Relaxed structures from a DFT study of these cases:
- F in place of one Sc atom 0.2 Å below the Al/Sc-terminated Al3Sc(111) surface
- F in place of one Sc atom 2.6 Å below the Al/Sc-terminated Al3Sc(111) surface
- F in place of one Sc atom 4.9 Å below the Al/Sc-terminated Al3Sc(111) surface

They can include metastable forms, forms that only their symmetry keeps from distorting, and reference structures, such as a clean host or a free molecule. Many lattices were held, and may come from another functional. Learned potentials proposed many of the starting structures, and made any amorphous part.

A slab (54 Al, 1 F and 17 Sc atoms), relaxed in rev-vdW-DF2 with the first 24 atoms held:
72
Lattice="10.0212 0 0 -5.0106 8.6786 0 0 0 25.3" pbc="T T F"
Sc 3.34 0 5.5
Al 8.351 0 5.5
Al 0.835 1.446 5.5
Al 5.846 1.446 5.5
Sc -1.67 2.893 5.5
Al 3.34 2.893 5.5
Al 0.835 4.339 5.5
Al 5.846 4.339 5.5
Al -1.67 5.786 5.5
Sc 3.34 5.786 5.5
Al -4.176 7.232 5.5
Al 0.835 7.232 5.5
Al 1.67 0 7.862
Sc 6.681 0 7.862
Al -0.835 1.446 7.862
Al 4.176 1.446 7.862
Sc 1.67 2.893 7.862
Al 6.681 2.893 7.862
Al -0.835 4.339 7.862
Al 4.175 4.339 7.862
Sc -3.34 5.786 7.862
Al 1.67 5.786 7.862
Al -0.835 7.232 7.862
Al 4.175 7.232 7.862
Sc 0.004 0.003 10.239
Al 5.021 0.005 10.239
Al 2.505 1.457 10.239
Al 7.518 1.45 10.235
Al 0.004 2.897 10.24
Sc 5.012 2.894 10.249
Al -2.507 4.345 10.243
Al 2.508 4.342 10.235
Sc 0.002 5.79 10.239
Al 5.016 5.787 10.243
Al -2.504 7.233 10.23
Al 2.507 7.237 10.24
Sc 3.344 0.005 12.612
Al 8.352 0.005 12.595
Al 0.833 1.443 12.602
Al 5.849 1.444 12.614
Al 3.337 2.894 12.613
Sc 8.343 2.899 12.631
Al 0.84 4.342 12.596
Al 5.839 4.327 12.633
Al -1.674 5.784 12.591
Sc 3.351 5.781 12.631
Al 0.834 7.229 12.601
Al 5.848 7.227 12.591
Sc 1.642 2.897 14.94
Sc -3.318 5.823 14.937
Sc 1.69 8.656 14.94
Al 1.71 0.02 14.991
Al 9.163 1.466 15.002
Al -0.849 4.346 14.97
Al 1.7 5.775 15.002
Al 4.19 7.223 14.97
Al -0.836 7.275 14.99
Al 4.196 1.48 15.097
Al 6.647 2.9 15.157
Al 4.2 4.313 15.156
Sc -0.02 5.782 17.272
Sc 5.019 8.659 17.271
Al 2.51 1.403 17.36
Al 7.589 1.429 17.373
Al -2.466 4.302 17.445
Al 2.455 4.393 17.373
Al 4.96 5.801 17.445
Al -2.476 7.281 17.442
Al -0.037 8.66 17.36
Al -0.033 2.892 17.525
Al 2.522 7.203 17.525
F 5.966 4.547 18.439

A slab (54 Al, 1 F and 17 Sc atoms), relaxed in rev-vdW-DF2 with the first 24 atoms held:
72
Lattice="10.0212 0 0 -5.0106 8.6786 0 0 0 25.3" pbc="T T F"
Sc 3.34 0 5.5
Al 8.351 0 5.5
Al 0.835 1.446 5.5
Al 5.846 1.446 5.5
Sc -1.67 2.893 5.5
Al 3.34 2.893 5.5
Al 0.835 4.339 5.5
Al 5.846 4.339 5.5
Al -1.67 5.786 5.5
Sc 3.34 5.786 5.5
Al -4.176 7.232 5.5
Al 0.835 7.232 5.5
Al 1.67 0 7.862
Sc 6.681 0 7.862
Al -0.835 1.446 7.862
Al 4.176 1.446 7.862
Sc 1.67 2.893 7.862
Al 6.681 2.893 7.862
Al -0.835 4.339 7.862
Al 4.175 4.339 7.862
Sc -3.34 5.786 7.862
Al 1.67 5.786 7.862
Al -0.835 7.232 7.862
Al 4.175 7.232 7.862
Sc 0.003 0.004 10.241
Al 5.018 0.004 10.239
Al 2.505 1.452 10.241
Al 7.516 1.451 10.232
Al 0.008 2.897 10.238
Sc 5.009 2.895 10.247
Al -2.508 4.346 10.239
Al 2.507 4.346 10.238
Sc 0.001 5.791 10.242
Al 5.015 5.789 10.239
Al -2.505 7.233 10.235
Al 2.504 7.24 10.238
Sc 3.347 0.003 12.618
Al 8.348 0.013 12.599
Al 0.842 1.439 12.609
Al 5.848 1.457 12.61
Sc -1.663 2.901 12.611
Al 3.338 2.902 12.615
Al 0.843 4.348 12.601
Al 5.839 4.336 12.62
Al -1.675 5.782 12.602
Sc 3.343 5.794 12.624
Al 0.829 7.241 12.61
Al 5.841 7.226 12.605
Sc 1.662 2.9 14.938
Sc -3.341 5.792 14.949
Al 1.709 0.009 15.006
Sc 6.676 0.017 14.953
Al -0.843 1.481 14.992
Al 6.651 2.898 15.012
Al -0.839 4.32 14.993
Al 1.713 5.791 15.015
Al -0.85 7.248 15
Al 4.161 7.232 15.009
Al 4.189 1.495 15.112
Al 4.183 4.314 15.118
Sc 0.006 0.021 17.285
Sc 0.012 5.776 17.296
Al -0.075 8.615 17.343
Al 2.51 1.391 17.38
Al 7.594 1.384 17.419
Al -2.43 4.424 17.414
Al 2.531 4.413 17.427
Al 4.937 5.852 17.371
Al 0.056 2.906 17.486
Al -2.508 7.236 17.576
Al 2.504 7.248 17.553
F 6.865 2.907 18.267

A slab (54 Al, 1 F and 17 Sc atoms), relaxed in rev-vdW-DF2 with the first 24 atoms held:
72
Lattice="10.0212 0 0 -5.0106 8.6786 0 0 0 25.3" pbc="T T F"
Sc 3.34 0 5.5
Al 8.351 0 5.5
Al 0.835 1.446 5.5
Al 5.846 1.446 5.5
Sc -1.67 2.893 5.5
Al 3.34 2.893 5.5
Al 0.835 4.339 5.5
Al 5.846 4.339 5.5
Al -1.67 5.786 5.5
Sc 3.34 5.786 5.5
Al -4.176 7.232 5.5
Al 0.835 7.232 5.5
Al 1.67 0 7.862
Sc 6.681 0 7.862
Al -0.835 1.446 7.862
Al 4.176 1.446 7.862
Sc 1.67 2.893 7.862
Al 6.681 2.893 7.862
Al -0.835 4.339 7.862
Al 4.175 4.339 7.862
Sc -3.34 5.786 7.862
Al 1.67 5.786 7.862
Al -0.835 7.232 7.862
Al 4.175 7.232 7.862
Sc 10.018 0.003 10.236
Al 7.507 1.444 10.243
Al 2.501 1.451 10.233
Al -0.001 2.898 10.238
Sc 5.01 2.892 10.246
Al 2.507 4.331 10.243
Al 7.51 4.342 10.249
Sc 0.004 5.785 10.236
Al 5.016 5.782 10.249
Al -2.507 7.228 10.241
Al 2.51 7.234 10.238
Al 0.006 8.677 10.233
Sc 3.354 0.024 12.577
Al 0.834 1.45 12.596
Al 5.845 1.461 12.626
Al 3.354 2.9 12.626
Sc 8.353 2.878 12.613
Al 0.819 4.345 12.627
Sc 3.327 5.78 12.613
Al 0.838 7.232 12.597
Al 3.354 8.667 12.627
Al 5.87 4.382 12.682
Al -1.703 5.788 12.662
Al -4.158 7.205 12.661
Al -0.804 7.124 14.93
Al -3.45 8.653 14.93
Al 4.108 1.33 15.028
Al 9.132 1.495 15.042
Sc 1.672 2.871 14.96
Al 6.685 2.962 15.005
Al -0.88 4.339 15.035
Al 4.234 4.378 15.005
Al 1.739 5.764 15.042
Al 4.198 7.193 15.034
Sc 1.65 8.669 14.96
F -2.626 7.025 15.662
Sc 4.979 2.838 17.291
Sc 9.947 0.02 17.354
Al 7.514 4.298 17.444
Sc 0.055 5.732 17.354
Al 4.977 5.763 17.444
Al 2.488 1.37 17.457
Al 7.481 1.449 17.51
Al -0.007 2.872 17.474
Al 2.526 4.31 17.51
Al 2.492 7.216 17.473
Al -0.058 8.625 17.457
Al -2.544 7.165 17.693

A slab (54 Al, 1 F and 17 Sc atoms), relaxed in rev-vdW-DF2 with the first 24 atoms held:
72
Lattice="10.0212 0 0 -5.0106 8.6786 0 0 0 25.3" pbc="T T F"
Sc 3.34 0 5.5
Al 8.351 0 5.5
Al 0.835 1.446 5.5
Al 5.846 1.446 5.5
Sc -1.67 2.893 5.5
Al 3.34 2.893 5.5
Al 0.835 4.339 5.5
Al 5.846 4.339 5.5
Al -1.67 5.786 5.5
Sc 3.34 5.786 5.5
Al -4.176 7.232 5.5
Al 0.835 7.232 5.5
Al 1.67 0 7.862
Sc 6.681 0 7.862
Al -0.835 1.446 7.862
Al 4.176 1.446 7.862
Sc 1.67 2.893 7.862
Al 6.681 2.893 7.862
Al -0.835 4.339 7.862
Al 4.175 4.339 7.862
Sc -3.34 5.786 7.862
Al 1.67 5.786 7.862
Al -0.835 7.232 7.862
Al 4.175 7.232 7.862
Al 5.022 0.004 10.239
Al 2.497 1.462 10.243
Al 7.517 1.45 10.244
Al -0.002 2.893 10.245
Sc 5.008 2.892 10.235
Al 2.5 4.335 10.238
Sc 0.004 5.788 10.233
Al 4.997 5.776 10.229
Al -2.485 7.245 10.227
Al 2.5 7.247 10.241
Sc 0.002 0.005 10.252
Al 7.506 4.354 10.262
Al 5.891 7.145 12.532
Sc 3.378 0.056 12.6
Al 0.835 1.423 12.648
Al 5.852 1.476 12.621
Al 3.34 2.916 12.619
Sc 8.354 2.885 12.632
Al 0.807 4.348 12.616
Sc 3.279 5.78 12.608
Al 0.821 7.246 12.617
Al 3.363 8.661 12.645
Al 5.841 4.379 12.661
Al -1.702 5.811 12.652
F -4.129 7.161 14.486
Sc 6.675 0.024 14.962
Al 4.178 1.468 15.016
Sc 1.649 2.912 14.964
Al 6.679 2.997 15.006
Al -0.929 4.392 15.023
Al 4.193 4.406 14.998
Al 1.637 5.799 15.013
Al -0.909 7.245 15.003
Al -0.851 1.475 15.062
Al 1.797 0.074 15.172
Al 4.048 7.151 15.182
Sc 4.968 2.925 17.315
Sc -0.012 5.839 17.315
Al 7.457 4.434 17.384
Al 4.961 0.049 17.487
Sc 9.959 0.097 17.462
Al 7.469 1.526 17.505
Al -0.056 2.972 17.487
Al 2.485 4.412 17.5
Al 4.975 5.827 17.479
Al -2.523 7.293 17.475
Al 2.48 1.522 17.576
Al 2.453 7.288 17.576

A slab (54 Al, 1 F and 17 Sc atoms), relaxed in rev-vdW-DF2 with the first 24 atoms held:
72
Lattice="10.0212 0 0 -5.0106 8.6786 0 0 0 25.3" pbc="T T F"
Sc 3.34 0 5.5
Al 8.351 0 5.5
Al 0.835 1.446 5.5
Al 5.846 1.446 5.5
Sc -1.67 2.893 5.5
Al 3.34 2.893 5.5
Al 0.835 4.339 5.5
Al 5.846 4.339 5.5
Al -1.67 5.786 5.5
Sc 3.34 5.786 5.5
Al -4.176 7.232 5.5
Al 0.835 7.232 5.5
Al 1.67 0 7.862
Sc 6.681 0 7.862
Al -0.835 1.446 7.862
Al 4.176 1.446 7.862
Sc 1.67 2.893 7.862
Al 6.681 2.893 7.862
Al -0.835 4.339 7.862
Al 4.175 4.339 7.862
Sc -3.34 5.786 7.862
Al 1.67 5.786 7.862
Al -0.835 7.232 7.862
Al 4.175 7.232 7.862
Al 7.525 1.453 10.223
Sc 5.029 2.925 10.198
Al 2.506 4.351 10.223
Sc 0.001 5.772 10.238
Sc 4.999 8.672 10.238
Al 4.979 0.004 10.289
Al 2.525 1.42 10.289
Al 0.006 2.882 10.258
Al -2.501 4.353 10.256
Al 5.02 5.796 10.255
Al 2.493 7.232 10.258
Al -2.48 7.275 10.311
Al 5.921 1.33 12.532
Al 3.203 2.9 12.531
Al 0.873 1.406 12.641
Sc 8.33 2.87 12.631
Al 5.812 4.282 12.616
Al 0.786 4.357 12.636
Al -1.69 5.844 12.627
Sc 3.332 5.756 12.631
Al -4.115 7.244 12.627
Al 0.781 7.244 12.642
Al 3.381 8.644 12.636
F 4.107 1.328 13.213
Al 9.154 1.435 15.036
Al 6.655 2.828 15.005
Sc 1.588 2.894 15.013
Al -0.905 4.276 15.039
Al 4.131 4.285 15.004
Sc 6.644 5.722 14.969
Al 1.677 5.752 15.036
Al 4.156 7.141 15.039
Al -0.864 7.218 14.978
Al -3.338 8.646 14.977
Sc 1.712 8.609 15.014
Al 4.065 1.254 15.198
Sc 4.982 2.844 17.308
Sc -0.023 5.722 17.33
Sc 4.967 8.626 17.329
Al -0.066 2.841 17.541
Al 7.491 4.276 17.508
Al 4.967 5.733 17.507
Al 2.494 7.149 17.543
Al -2.515 7.215 17.5
Al 2.47 1.388 17.571
Al 7.496 1.429 17.569
Al 2.499 4.313 17.568
Al -0.032 8.618 17.572

A slab (54 Al, 1 F and 17 Sc atoms), relaxed in rev-vdW-DF2 with the first 24 atoms held:
72
Lattice="10.0212 0 0 -5.0106 8.6786 0 0 0 25.3" pbc="T T F"
Sc 3.34 0 5.5
Al 8.351 0 5.5
Al 0.835 1.446 5.5
Al 5.846 1.446 5.5
Sc -1.67 2.893 5.5
Al 3.34 2.893 5.5
Al 0.835 4.339 5.5
Al 5.846 4.339 5.5
Al -1.67 5.786 5.5
Sc 3.34 5.786 5.5
Al -4.176 7.232 5.5
Al 0.835 7.232 5.5
Al 1.67 0 7.862
Sc 6.681 0 7.862
Al -0.835 1.446 7.862
Al 4.176 1.446 7.862
Sc 1.67 2.893 7.862
Al 6.681 2.893 7.862
Al -0.835 4.339 7.862
Al 4.175 4.339 7.862
Sc -3.34 5.786 7.862
Al 1.67 5.786 7.862
Al -0.835 7.232 7.862
Al 4.175 7.232 7.862
Sc 10.008 -0.001 10.245
Sc 5.037 2.958 10.221
Al 2.532 4.338 10.247
Sc 0.024 5.725 10.224
Al -0.092 8.673 10.156
Al 2.539 1.431 10.286
Al 7.49 1.436 10.273
Al 0.018 2.87 10.256
Al -2.485 4.347 10.253
Al 5.029 5.811 10.256
Al 2.475 7.249 10.276
Al -2.471 7.254 10.286
F 4.861 0.013 12.12
Al 8.353 0.003 12.634
Al 0.937 1.402 12.619
Al 3.373 2.838 12.61
Sc -1.64 2.888 12.638
Al 0.879 4.296 12.61
Al 5.889 4.377 12.613
Al -1.636 5.839 12.612
Sc 3.375 5.796 12.637
Al -4.074 7.282 12.613
Al 5.844 1.573 12.749
Al 0.825 7.108 12.734
Al -3.21 8.677 14.933
Al 4.221 1.402 15.021
Al -0.774 1.471 15.026
Sc 1.72 2.9 14.97
Al -0.794 4.322 15.039
Al 4.22 4.349 15.022
Sc -3.297 5.776 14.97
Al 4.237 7.206 15.025
Al -0.789 7.273 15.013
Sc 6.789 0.003 15.058
Al 6.786 2.909 15.078
Al 1.773 5.773 15.08
Sc 0.061 0 17.305
Sc 5.076 2.904 17.347
Sc 0.067 5.774 17.346
Al 5.063 0 17.54
Al 2.589 1.428 17.475
Al 0.039 2.888 17.522
Al -2.431 4.333 17.532
Al 5.044 5.795 17.5
Al 2.585 7.194 17.538
Al -2.419 7.252 17.499
Al 7.591 1.489 17.569
Al 2.575 4.345 17.563
